Relaxed surfaces of Li5GaGe2O8 (Cc)

Miller indices refer to the conventional cell with roughly a = 9.9 Å, b = 10.7 Å, c = 8.0 Å, beta = 128.1°. A slab's termination, or an adsorbate's site, needn't be the most stable one. Unless it was free, the lattice is the bulk crystal's, which may come from another functional.

A (010) slab (4 Ga, 8 Ge, 20 Li and 32 O atoms), relaxed in r2SCAN:
64
Lattice="8.023 0 0 -1.9011 7.8175 0 0 0 23.0605" pbc="T T F"
O 5.133 1.689 7.122
Li -0.962 4.072 7.147
Li 4.158 0.14 7.189
O 2.765 3.404 7.155
O 0.16 5.549 7.151
Li 4.643 6.067 7.222
O 5.878 7.465 7.214
Ga 1.653 2.083 7.584
Li 1.839 5.05 7.829
Ge -0.681 6.86 7.848
O 2.366 0.475 7.851
Li 6.712 1.038 7.927
Ge 4.404 3.02 7.925
O 5.37 4.47 7.85
O 0.013 2.633 8.106
O 3.033 6.503 8.123
O 3.923 2.644 9.577
O -0.913 6.537 9.632
Li 5.755 4.936 9.687
Ge 3.389 7.013 9.736
O 1.313 4.491 9.845
O 6.319 0.569 9.861
Ge 0.218 3.066 9.873
Li 2.849 1.149 9.987
O 1.096 1.737 10.534
Li 0.001 0.156 10.555
Li 5.48 2.104 10.617
O 6.768 3.57 10.586
Li 3.036 3.962 10.591
Ga 0.55 5.989 10.609
O 1.842 7.333 10.607
O 4.138 5.662 10.675
Li 1.469 2.104 12.444
O 0.126 5.662 12.386
Li 4.012 0.156 12.506
O 5.108 1.737 12.527
O 2.756 3.57 12.474
Li 7.047 3.962 12.469
Ga 4.561 5.989 12.451
O 5.853 7.333 12.453
Li 6.86 1.149 13.074
O 2.308 0.569 13.2
Ge 4.229 3.066 13.187
O 5.324 4.491 13.215
Ge -0.622 7.013 13.325
Li 1.744 4.936 13.373
O 3.098 6.537 13.429
O -0.089 2.644 13.483
O -0.978 6.503 14.937
O 4.024 2.633 14.954
Li 2.701 1.038 15.134
Ge 0.392 3.02 15.136
O 6.377 0.475 15.21
O 1.359 4.47 15.21
Li 5.851 5.05 15.232
Ge 3.331 6.86 15.212
Ga 5.665 2.083 15.477
Li 0.632 6.067 15.839
O 1.867 7.465 15.846
Li 0.146 0.14 15.871
O 1.122 1.689 15.938
O 6.777 3.404 15.905
Li 3.05 4.072 15.914
O 4.171 5.549 15.909

A (021) slab (6 Ga, 12 Ge, 30 Li and 48 O atoms), relaxed in r2SCAN with the first 32 atoms held:
96
Lattice="8.2817 0 0 -0.0217 9.9293 0 0 0 25.7283" pbc="T T F"
Li 5.884 5.095 11.115
Li 5.844 0.016 11.224
O 5.842 2.098 11.283
O 5.772 6.984 11.31
Ga 7.628 2.549 11.532
Li 7.621 7.557 11.5
O 7.726 4.407 11.656
O 7.64 9.518 11.654
Li 2.917 0.109 12.183
O 3.068 2.07 12.181
Ga 2.937 5.03 12.174
O 3.072 6.889 12.255
Ge 4.713 7.588 12.526
Ge 4.676 2.56 12.576
O 4.62 4.368 12.559
O 4.621 9.311 12.587
O 0.002 1.885 13.128
O 0.021 6.827 13.135
Ge 0.031 0.077 13.176
Ge 8.26 5.105 13.232
O 1.68 4.516 13.433
Li 1.714 7.589 13.536
O 1.617 9.499 13.536
Li 1.829 2.477 13.599
O 5.294 2.051 14.102
Li 5.313 0.14 14.193
O 5.19 6.997 14.17
Li 5.382 4.958 14.285
O 7.235 4.496 14.475
Li 7.153 7.457 14.544
O 7.207 9.539 14.538
Li 7.065 2.607 14.613
Li 1.166 0.259 7.148
O 0.963 7.075 7.138
O 1.011 2.057 7.216
Li 1.081 5.101 7.187
Li 2.724 2.766 7.467
O 2.814 4.635 7.559
O 2.869 9.378 7.561
Ga 2.509 7.634 7.87
O 6.424 7.018 8.07
O 6.553 2.016 8.171
Li 6.364 5.155 8.216
O 8.058 9.338 8.292
Ga 6.496 0.252 8.399
Ge 8.223 2.695 8.395
O 8.08 4.42 8.394
Ge 8.012 7.502 8.407
O 3.518 1.924 8.968
Ge 3.448 0.217 9.119
Ge 3.48 5.038 9.091
O 3.488 6.86 9.126
O 5.112 9.496 9.335
O 5.098 4.555 9.413
Li 5.196 2.689 9.497
Li 5.279 7.437 9.553
O 0.503 7.092 9.895
O 0.371 2.064 10.029
Li 0.476 5.131 10.14
Li 0.596 0.024 10.283
O 2.397 9.48 10.313
O 2.388 4.576 10.422
Li 2.339 2.537 10.519
Li 2.184 7.625 10.73
Li 2.425 0.133 15.283
O 2.287 2.018 15.315
O 2.346 7.051 15.318
Li 2.378 4.936 15.382
Li 4.126 2.572 15.641
O 4.193 4.543 15.65
Ga 4.12 7.493 15.65
O 4.233 9.355 15.703
O 7.874 6.986 16.204
Ga 7.758 0.057 16.315
O 7.884 1.897 16.299
Li 7.73 5.036 16.332
O 1.147 4.295 16.64
O 1.13 9.285 16.642
Ge 1.287 2.563 16.66
Ge 1.184 7.476 16.665
O 4.781 6.796 17.205
Ge 4.81 0.06 17.345
O 4.884 1.788 17.271
Ge 4.767 4.947 17.272
O 6.454 9.326 17.426
Li 6.533 2.678 17.499
O 6.41 4.508 17.519
Li 6.57 7.38 17.504
O 1.811 1.908 18.163
Li 1.908 5.045 18.232
O 1.791 6.93 18.157
Li 2.046 0.087 18.296
Li 3.536 2.584 18.503
O 3.661 4.457 18.497
O 3.744 9.319 18.517
Li 3.508 7.48 18.601

A (10-1) slab (6 Ga, 12 Ge, 30 Li and 48 O atoms), relaxed in r2SCAN with the first 36 atoms held:
96
Lattice="8.0454 0 0 0 10.7119 0 0 0 25.683" pbc="T T F"
Li 4.851 1.84 10.928
Li 0.829 3.516 10.928
Li 4.757 7.08 10.857
Li 0.734 8.988 10.857
O 1.193 1.698 11.446
O 5.215 3.658 11.446
O 1.157 7.068 11.446
O 5.18 9 11.446
Li 7.547 0.891 11.848
Li 3.525 4.465 11.848
Ga 7.588 6.274 11.872
Ga 3.566 9.794 11.872
O 3.777 6.324 12.332
O 7.8 9.744 12.332
O 3.768 0.856 12.363
O 7.791 4.5 12.363
Ge 2.281 1.802 12.782
Ge 6.304 3.554 12.782
Ge 2.317 7.088 12.834
Ge 6.34 8.979 12.834
O 6.696 1.942 13.245
O 2.673 3.414 13.245
O 6.669 7.239 13.167
O 2.646 8.829 13.167
Li 5.202 0.889 13.83
Li 1.179 4.467 13.83
Li 5.017 6.264 13.788
Li 0.994 9.804 13.788
O 1.455 6.35 14.134
O 5.477 9.718 14.134
O 1.591 0.946 14.213
O 5.614 4.41 14.213
Li 7.831 1.724 14.755
Li 3.809 3.632 14.755
Li 7.926 7.196 14.826
Li 3.903 8.872 14.826
Li 1.804 7.163 7.197
Li 5.827 8.904 7.197
O 6.248 1.519 7.36
O 2.225 3.837 7.36
O 6.226 7.184 7.486
O 2.203 8.884 7.486
Li 4.793 6.196 8.091
Li 0.77 9.872 8.091
O 0.724 6.258 8.403
O 4.746 9.81 8.403
O 0.836 0.929 8.488
Ga 4.952 0.909 8.474
Ga 0.929 4.447 8.474
O 4.859 4.427 8.488
Ge 7.417 1.738 8.688
Ge 3.395 3.618 8.688
Ge 7.285 7.184 8.838
Ge 3.262 8.884 8.838
O 3.619 1.91 9.195
O 7.642 3.446 9.195
O 3.68 7.249 9.245
O 7.703 8.819 9.245
Li 2.008 0.957 9.912
O 6.293 1.011 9.932
O 2.27 4.345 9.932
Li 6.031 4.399 9.912
Li 2.252 6.31 10.047
Li 6.275 9.758 10.047
O 6.608 6.319 10.253
O 2.585 9.748 10.253
O 4.206 7.088 15.219
O 0.184 8.979 15.219
O 4.213 1.621 15.377
O 0.19 3.734 15.377
Li 2.556 6.311 15.746
Li 6.579 9.757 15.746
Ga 2.567 0.935 15.841
Ga 6.589 4.421 15.841
O 6.902 0.961 16.11
O 2.879 4.395 16.11
O 6.683 6.2 16.297
O 2.66 9.868 16.297
Ge 5.436 1.624 16.744
Ge 1.413 3.732 16.744
Ge 5.112 7.082 16.731
Ge 1.089 8.986 16.731
O 1.626 1.98 17.013
O 5.649 3.376 17.013
O 1.505 7.347 17.124
O 5.527 8.721 17.124
Li 0.162 0.94 17.531
Li 4.185 4.416 17.531
Li 0.036 6.266 17.621
Li 4.058 9.802 17.621
O 4.291 6.189 17.956
O 0.268 9.879 17.956
O 4.939 0.657 18.06
O 0.917 4.699 18.06
Li 2.434 6.188 18.245
Li 6.457 9.88 18.245

A (100) slab (6 Ga, 12 Ge, 30 Li and 48 O atoms), relaxed in r2SCAN with the first 36 atoms held:
96
Lattice="8.023 0 0 0 10.7119 0 0 0 25.7863" pbc="T T F"
Li 3.734 1.724 10.939
Li 7.745 8.988 10.939
Li 7.699 3.516 11.048
Li 3.687 7.196 11.048
O 7.281 1.698 11.524
O 3.262 3.644 11.489
O 7.273 7.068 11.489
O 3.269 9.014 11.524
Li 0.947 0.908 11.884
Li 4.958 9.804 11.884
Li 4.962 4.467 12.074
Li 0.95 6.245 12.074
O 0.72 4.362 12.413
O 4.731 6.35 12.413
O 4.687 0.946 12.565
O 0.676 9.766 12.565
Ge 6.241 1.802 12.897
Ge 2.187 3.624 12.944
Ge 6.198 7.088 12.944
Ge 2.229 8.91 12.897
O 1.941 1.883 13.343
O 5.953 8.829 13.343
O 5.883 3.414 13.387
O 1.871 7.298 13.387
Ga 3.417 0.918 13.93
Li 7.441 4.465 13.885
Li 3.43 6.247 13.885
Ga 7.428 9.794 13.93
O 6.999 0.856 14.243
O 3.02 4.388 14.245
O 7.031 6.324 14.245
O 2.987 9.856 14.243
Li 4.684 3.632 14.848
Li 0.673 7.08 14.848
Li 0.626 1.84 14.956
Li 4.638 8.872 14.956
Li 3.097 3.39 7.212
Li 2.832 8.749 7.355
Li 6.607 1.707 7.476
O 2.414 1.815 7.602
O 6.245 3.545 7.595
O 2.324 7.003 7.612
O 6.329 9.159 7.553
Li 7.814 4.413 8.116
Li 3.908 6.289 8.211
Li 7.832 9.812 8.325
Li 3.737 0.807 8.509
O 7.825 0.978 8.57
O 3.734 9.674 8.605
O 3.746 4.407 8.678
O 7.808 6.168 8.738
Ge 1.309 1.732 8.942
Ge 5.329 9.025 8.925
Ge 5.295 3.536 9.034
Ge 1.261 7.118 8.968
O 0.968 3.483 9.405
O 5.005 7.25 9.415
O 4.964 1.902 9.489
O 0.92 8.739 9.456
Li 6.523 0.833 10.024
Ga 2.424 4.434 10.027
Ga 6.471 6.314 9.988
Li 2.457 9.782 10.003
O 2.103 0.978 10.309
O 6.051 4.508 10.343
O 2.081 6.217 10.344
O 6.076 9.722 10.363
O 4.236 1.727 15.38
O 0.194 3.676 15.473
O 4.186 7.014 15.487
O 0.147 9.089 15.484
Li 1.897 4.378 15.774
Li 5.9 6.346 15.768
Li 5.904 0.887 15.912
Li 1.885 9.835 15.973
O 5.549 9.704 16.32
O 1.744 1.007 16.407
O 1.611 6.284 16.442
O 5.654 4.404 16.464
Ge 3.259 1.693 16.904
Ge 7.208 3.528 16.865
Ge 3.138 7.216 16.851
Ge 7.059 9.094 16.928
O 6.918 1.909 17.317
O 2.951 3.43 17.26
O 6.915 7.332 17.276
O 2.714 8.793 17.297
Ga 4.221 4.642 17.53
Ga 0.19 6.153 17.536
Li 0.429 0.82 17.726
Li 4.16 9.83 17.677
O 4.173 0.922 18.124
O 7.806 4.56 18.194
O 3.777 6.211 18.195
O 7.488 10.059 18.265
Li 6.029 0.745 18.46
